Relaxed surfaces of N12Sr8Be4Ti2CaBa (P4/nmm)

Miller indices refer to the conventional cell with roughly a = 3.8 Å, c = 63.0 Å. A slab's termination, or an adsorbate's site, needn't be the most stable one. Unless it was free, the lattice is the bulk crystal's, which may come from another functional.

A (103) slab (6 Ba, 24 Be, 6 Ca, 72 N, 48 Sr and 12 Ti atoms), relaxed in r2SCAN with the first 75 atoms held:
168
Lattice="3.8377 0 0 0 64.0881 0 0 0 29.1393" pbc="T T F"
N 2.878 5.991 12.137
Be 2.878 27.296 12.126
Sr 0.959 37.969 12.125
Sr 0.959 17.194 12.232
N 2.878 49.223 12.229
Be 2.878 7.508 12.414
N 2.878 28.805 12.402
Sr 0.959 61.4 12.502
N 2.878 9.023 12.691
N 0.959 19.782 12.705
Sr 2.878 51.745 12.69
Sr 0.959 41.426 12.756
Ba 2.878 31.744 12.938
Be 0.959 21.299 12.982
N 0.959 63.925 12.963
Be 0.959 1.352 13.24
Sr 2.878 11.608 13.163
N 0.959 43.947 13.216
N 0.959 22.814 13.258
Sr 2.878 55.25 13.33
N 0.959 2.867 13.517
Ti 0.959 45.747 13.545
N 0.959 14.228 13.641
Ca 2.878 35.47 13.619
Ca 0.959 25.171 13.689
N 2.878 46.413 13.667
Ti 2.878 14.894 13.762
N 2.878 57.774 13.791
Sr 0.959 5.391 13.978
N 2.878 37.827 14.049
N 2.878 16.694 14.091
Sr 0.959 49.033 14.145
Be 2.878 59.289 14.067
Be 2.878 39.342 14.326
N 2.878 60.804 14.344
Ba 0.959 28.897 14.369
Sr 0.959 8.896 14.618
Sr 2.878 19.215 14.552
N 2.878 40.859 14.603
N 0.959 51.618 14.617
Sr 2.878 63.329 14.805
N 0.959 31.836 14.906
Be 0.959 53.133 14.894
N 0.959 11.418 15.078
Sr 2.878 43.447 15.076
Sr 2.878 22.672 15.183
Be 0.959 33.345 15.181
N 0.959 54.65 15.171
Ti 0.959 13.219 15.407
Sr 2.878 2.775 15.451
N 2.878 13.884 15.529
N 0.959 34.858 15.458
N 2.878 25.093 15.625
N 0.959 46.068 15.554
Sr 0.959 57.177 15.632
Ti 2.878 46.733 15.676
N 2.878 5.302 15.912
Be 2.878 26.606 15.901
Sr 0.959 37.279 15.9
Sr 0.959 16.505 16.007
N 2.878 48.533 16.004
Be 2.878 6.818 16.189
N 2.878 28.115 16.177
Sr 0.959 60.71 16.278
N 2.878 8.334 16.466
N 0.959 19.092 16.48
Sr 0.959 40.736 16.531
Sr 2.878 51.055 16.465
Ba 2.878 31.055 16.714
N 0.959 63.236 16.739
Be 0.959 20.609 16.757
Sr 2.878 10.919 16.938
Be 0.959 0.663 17.015
N 0.959 22.124 17.034
N 0.959 43.258 16.992
Sr 2.878 4.368 8.039
N 2.878 6.724 8.667
Be 2.878 8.275 8.66
Sr 0.959 62.269 8.894
N 2.878 9.742 9.177
Sr 0.959 42.142 9.159
Be 0.959 2.07 9.373
Sr 2.878 12.178 9.413
N 0.959 0.553 9.492
N 0.959 3.649 9.5
N 0.959 44.571 9.664
Sr 2.878 56.052 9.726
N 0.959 14.941 9.767
Ti 0.959 46.361 9.792
N 2.878 47.155 9.807
Ti 2.878 15.661 10.04
Sr 0.959 6.198 10.217
Ca 2.878 36.095 10.237
Be 2.878 59.957 10.204
N 2.878 58.435 10.307
N 2.878 61.536 10.338
Be 2.878 39.901 10.469
Sr 0.959 49.838 10.489
N 2.878 17.379 10.568
N 2.878 38.378 10.552
N 2.878 41.487 10.602
Ba 0.959 29.719 10.655
Sr 0.959 9.56 10.808
Sr 2.878 19.738 10.88
Sr 2.878 0.022 11.049
Be 0.959 53.736 11.029
N 0.959 52.207 11.097
N 0.959 12.142 11.19
N 0.959 32.267 11.22
N 0.959 55.32 11.178
Be 0.959 33.802 11.268
Sr 2.878 44.187 11.299
Ti 0.959 13.953 11.536
N 0.959 35.383 11.512
Sr 2.878 3.471 11.638
Sr 2.878 23.555 11.554
N 2.878 14.64 11.714
N 0.959 46.711 11.728
Ti 2.878 47.421 11.824
Sr 0.959 57.938 11.856
N 2.878 25.772 12.308
N 0.959 2.189 17.012
Sr 2.878 54.511 17.097
Ca 0.959 24.535 17.336
Ca 2.878 34.616 17.269
Ti 0.959 45.057 17.399
N 0.959 13.487 17.456
N 2.878 45.763 17.493
Sr 0.959 4.486 17.628
Ti 2.878 14.171 17.644
N 2.878 57.104 17.797
Sr 0.959 48.284 17.925
Be 2.878 58.688 17.931
N 2.878 60.214 17.855
N 2.878 15.99 17.995
N 2.878 37.11 18.017
N 2.878 40.23 18.106
Be 2.878 38.699 18.183
Sr 0.959 8.372 18.283
Ba 0.959 28.132 18.262
Sr 2.878 62.583 18.343
Sr 2.878 18.582 18.355
N 0.959 10.741 18.602
N 0.959 33.998 18.627
N 0.959 50.906 18.618
Sr 2.878 42.629 18.725
Be 0.959 52.487 18.741
N 0.959 54.003 18.659
Sr 2.878 21.94 18.907
Be 0.959 32.511 18.999
Ti 0.959 12.459 19.128
N 0.959 30.93 19.093
Sr 0.959 56.39 19.244
N 2.878 13.178 19.399
Sr 0.959 36.327 19.407
N 0.959 45.293 19.414
Ti 2.878 46.093 19.435
N 2.878 24.485 19.537
N 2.878 47.876 19.572
Sr 0.959 15.998 19.761
Be 2.878 26.039 19.837
N 2.878 27.564 19.939
N 0.959 18.465 19.988
Sr 2.878 50.295 20.073
Be 0.959 19.94 20.495
N 0.959 21.496 20.475
Ba 2.878 30.101 20.668
Ca 0.959 23.781 20.797

A (102) slab (6 Ba, 24 Be, 6 Ca, 72 N, 48 Sr and 12 Ti atoms), relaxed in r2SCAN with the first 60 atoms held:
168
Lattice="3.8377 0 0 0 63.511 0 0 0 27.0761" pbc="T T F"
Sr 0.959 5.962 11.534
Sr 0.959 37.908 11.557
Sr 2.878 23.284 11.71
Sr 2.878 55.23 11.733
Sr 0.959 9.499 11.964
N 2.878 25.727 12.007
Sr 0.959 41.396 11.982
N 2.878 57.777 12.043
Be 2.878 27.254 12.193
Be 2.878 59.306 12.229
N 0.959 12.044 12.274
N 0.959 43.941 12.291
N 2.878 28.777 12.378
N 2.878 60.835 12.415
Ti 0.959 13.861 12.495
Ti 0.959 45.757 12.513
N 2.878 14.532 12.577
N 2.878 46.428 12.594
Ba 2.878 31.743 12.739
Sr 2.878 63.383 12.725
Sr 0.959 17.177 12.899
Sr 0.959 49.072 12.916
Sr 2.878 3.438 13.159
N 0.959 19.787 13.217
Ca 2.878 35.502 13.197
N 0.959 51.681 13.234
Be 0.959 21.318 13.403
Be 0.959 53.21 13.42
N 2.878 5.987 13.47
N 2.878 37.881 13.487
N 0.959 22.847 13.589
N 0.959 54.741 13.606
Be 2.878 7.518 13.656
Be 2.878 39.41 13.673
N 2.878 9.047 13.842
Ca 0.959 25.226 13.879
N 2.878 40.941 13.859
Sr 0.959 57.291 13.917
Sr 2.878 11.656 14.16
Sr 2.878 43.552 14.177
Ba 0.959 28.986 14.337
Sr 0.959 60.856 14.351
N 0.959 14.3 14.482
N 0.959 46.197 14.499
Ti 2.878 14.971 14.564
Ti 2.878 46.868 14.581
N 0.959 31.951 14.698
N 0.959 63.404 14.661
Be 0.959 1.422 14.847
N 2.878 16.788 14.785
N 2.878 48.684 14.802
Be 0.959 33.474 14.883
N 0.959 2.951 15.033
Sr 2.878 19.332 15.094
N 0.959 35.001 15.069
Sr 2.878 51.229 15.112
Sr 0.959 5.498 15.343
Sr 0.959 37.444 15.367
Sr 2.878 22.82 15.519
Sr 2.878 54.766 15.542
Sr 2.878 24.045 8.12
Sr 2.878 55.698 8.059
Sr 0.959 10.046 8.313
Sr 0.959 41.902 8.337
Be 2.878 27.866 8.402
Be 2.878 59.62 8.43
Ba 2.878 31.885 8.545
N 2.878 58.071 8.486
N 2.878 29.423 8.595
N 0.959 12.474 8.676
Ti 0.959 14.262 8.698
N 2.878 15.04 8.666
N 0.959 44.329 8.699
Ti 0.959 46.121 8.712
N 2.878 46.897 8.676
N 2.878 26.382 8.807
N 2.878 61.089 8.917
Sr 2.878 63.467 8.885
Sr 0.959 17.823 9.176
Sr 0.959 49.654 9.177
Sr 2.878 4.122 9.393
Be 0.959 21.776 9.503
Be 0.959 53.571 9.536
N 0.959 23.365 9.581
N 0.959 55.149 9.61
N 0.959 20.257 9.678
Ca 2.878 36.042 9.699
N 0.959 52.053 9.668
Be 2.878 7.958 9.797
N 2.878 9.535 9.812
Be 2.878 39.789 9.806
N 2.878 41.368 9.836
N 2.878 6.452 9.974
N 2.878 38.278 9.979
Sr 0.959 57.762 10.054
Ca 0.959 25.829 10.176
Sr 2.878 12.185 10.342
Ba 0.959 29.304 10.348
N 0.959 32.305 10.435
Sr 2.878 44.066 10.36
Sr 0.959 61.157 10.532
N 0.959 0.322 10.604
N 0.959 14.725 10.615
Ti 2.878 15.445 10.638
N 0.959 46.592 10.625
Ti 2.878 47.314 10.657
Be 0.959 1.859 10.779
Be 0.959 33.816 10.752
N 2.878 17.284 10.851
N 2.878 49.146 10.869
N 0.959 3.399 10.98
N 0.959 35.352 11.074
Sr 2.878 19.86 11.269
Sr 2.878 51.728 11.278
Sr 0.959 9 15.798
Sr 0.959 40.868 15.807
N 2.878 25.376 16.002
N 2.878 57.329 16.096
N 0.959 11.583 16.208
N 0.959 43.445 16.225
Be 2.878 26.912 16.325
Be 2.878 58.869 16.297
Ti 0.959 13.414 16.419
Ti 0.959 45.284 16.438
N 2.878 14.136 16.451
N 2.878 46.003 16.461
N 2.878 60.406 16.472
Sr 2.878 63.082 16.544
N 2.878 28.423 16.641
Sr 0.959 16.662 16.716
Ba 2.878 31.424 16.729
Sr 0.959 48.543 16.734
Ca 2.878 34.9 16.9
Sr 2.878 2.966 17.022
N 0.959 22.45 17.097
N 0.959 54.276 17.103
N 0.959 19.36 17.24
Be 0.959 20.94 17.271
N 0.959 51.193 17.264
Be 0.959 52.77 17.279
N 2.878 8.675 17.408
Ca 0.959 24.686 17.378
N 2.878 40.471 17.398
N 2.878 5.579 17.466
Be 2.878 7.157 17.54
N 2.878 37.363 17.495
Be 2.878 38.952 17.573
Sr 0.959 56.606 17.683
Sr 2.878 11.074 17.899
Sr 2.878 42.905 17.9
Sr 0.959 60.772 18.191
N 0.959 63.15 18.159
N 0.959 34.347 18.269
N 0.959 13.831 18.4
Ti 2.878 14.607 18.364
N 2.878 16.399 18.377
N 0.959 45.688 18.41
Ti 2.878 46.467 18.378
N 2.878 48.254 18.4
Ba 0.959 28.844 18.531
N 0.959 31.305 18.481
Be 0.959 1.108 18.646
N 0.959 2.657 18.59
Sr 2.878 18.826 18.739
Be 0.959 32.862 18.674
Sr 2.878 50.682 18.763
Sr 0.959 5.03 19.017
Sr 0.959 36.683 18.956
